Relaxed structures: Cmc21 SrBi2Ta2O9(100) on Fd-3m C(100)

1 cell of SrBi2Ta2O9(100) on 5 of C(100), with [010] along [01-3]; the film is strained by +2.0% and +1.7% in the plane and −1.2% along its normal. The learned potential PET-MAD placed the film on the substrate, for up to three pairs of terminations. DFT then relaxed up to 6 Å on each side of the interface, with the rest of the substrate held and the rest of the film rigid, and the same atoms of each slab alone.

The strained slab of Cmc21 SrBi2Ta2O9(100) alone (8 Bi, 36 O, 4 Sr and 8 Ta atoms), relaxed in r2SCAN+rVV10:
56
Lattice="2.5165 5.0329 0 -5.0329 2.5165 0 0 0 38.4" pbc="T T F"
O 1.708 3.428 6.852
O -1.039 4.225 6.852
Bi 0.084 2.919 7.958
Bi -1.609 5.826 7.962
O -2.66 4.398 9.242
O 0.598 4.613 9.242
O 0.237 0.763 10.995
O -2.31 1.96 10.989
Ta -2.83 3.855 11.043
Ta 0.926 5.077 11.042
O 1.552 3.259 11.473
O -1.001 4.444 11.469
Sr -0.307 2.56 13.086
O -3.033 3.678 13.085
O 0.934 5.348 13.085
Sr -1.553 6.353 13.086
O 1.579 3.268 14.779
O -0.991 4.41 14.788
O 0.219 0.811 15.143
O -2.368 1.942 15.156
Ta -2.828 3.841 15.151
Ta 0.943 5.09 15.15
O -2.822 4.22 16.989
O 0.653 4.846 16.991
Bi 0.105 2.605 17.971
Bi -1.325 6.043 17.982
O -2.102 1.813 19.163
O -4.534 3.221 19.162
O -0.845 4.329 19.236
O -3.275 5.738 19.238
Bi -2.585 3.525 20.418
Bi 1.366 5.12 20.432
O -0.605 2.329 21.409
O -1.568 6.739 21.411
Ta -0.314 2.573 23.25
O -1.11 4.458 23.241
Ta -1.569 6.356 23.249
O 1.477 3.329 23.255
O 0.321 0.752 23.62
O -2.25 1.893 23.61
O -0.324 2.831 25.313
Sr -2.811 3.837 25.314
Sr 0.951 5.076 25.314
O -1.775 6.194 25.313
O 0.29 0.74 26.927
O -2.26 1.929 26.932
Ta -0.329 2.561 27.356
O 1.495 3.272 27.398
O -1.049 4.479 27.406
Ta -1.568 6.372 27.355
O -0.65 2.103 29.161
O -1.401 6.905 29.16
Bi -2.861 3.296 30.432
Bi 1.358 5.439 30.433
O -2.307 1.685 31.55
O 0.461 0.928 31.552
